Crystal record: Ag4Hg2Si2Te5Se3 (P1)

This crystal was derived from Ag2HgSiS4 (Pmn21; itself a constructed crystal) by replacing S by Te, then replacing 37.5% of the Te by Se in an ordered pattern.

Our DFT code relaxed the cell in PBEsol, with our DFT code's soft PAW datasets, plane waves to 420 eV, Gaussian smearing of 0.02 eV. That geometry also served for the hybrid HSE06 (VASP). A copy was also relaxed with the hybrid r2SCANh+SOC (our DFT code).

Computing times, on virtual CPUs of a shared AMD EPYC server
Method | k-points | One run
PBEsol (our DFT code) | 3×4×4 | 83 s on 2 CPUs
r2SCAN (our DFT code) | 3×4×4 | 89 s on 2 CPUs
HSE06 (VASP) | 2×2×2 | not given
r2SCANh+SOC (our DFT code) | 2×3×3 | 7 min on 16 CPUs
One run is the wall time to compute the 16-atom cell from scratch, at fixed geometry with those k-points, plus any analysis of its bands, orbitals and charges, which differs between methods. Semilocal runs correct the energies, forces and stresses of r2SCANh+SOC (our DFT code) for a coarse k-mesh, and a single run's time leaves them out.

r2SCANh is a global hybrid on r2SCAN. A review of the runs doubts the band gap from r2SCAN (our DFT code) and r2SCANh+SOC (our DFT code), as this method may have relaxed the cell to another structure than the given one.

Property | PBEsol | HSE06 | r2SCANh+SOC
Band gap (eV) | 0.36 | 1.11 | 1.26
Formation energy (eV/atom) | −0.123 | n/a | n/a
Volume per atom (Å³) | 28.18 | n/a | 29.31

In PBEsol the gap is nearly direct.

At 0 K, PBEsol finds no imaginary vibration at the zone centre. Its PBEsol energy of mixing from Ag2HgSiTe4 and Ag2HgSiSe4 in the Pmn21 structure is +7 meV/atom.

The crystal is triclinic (P1). Its primitive cell in fractional coordinates:
a, b, c = 8.564, 7.355, 7.16 Å; α, β, γ = 90.45°, 90.18°, 89.48°
Si 0.0174 0.3371 0.0289
Si 0.5171 0.6798 0.5248
Se 0.998 0.6341 0.1291
Se 0.2388 0.1855 0.1195
Se 0.7446 0.8085 0.622
Te 0.4799 0.3572 0.6298
Te 0.9682 0.3092 0.6796
Te 0.4918 0.7075 0.1728
Te 0.2751 0.8582 0.6338
Te 0.7841 0.1499 0.1366
Ag 0.222 0.8406 0.0098
Ag 0.2192 0.1992 0.4763
Ag 0.7542 0.8021 0.9815
Ag 0.7153 0.141 0.5091
Hg 0.0442 0.6263 0.5015
Hg 0.53 0.3638 0.0187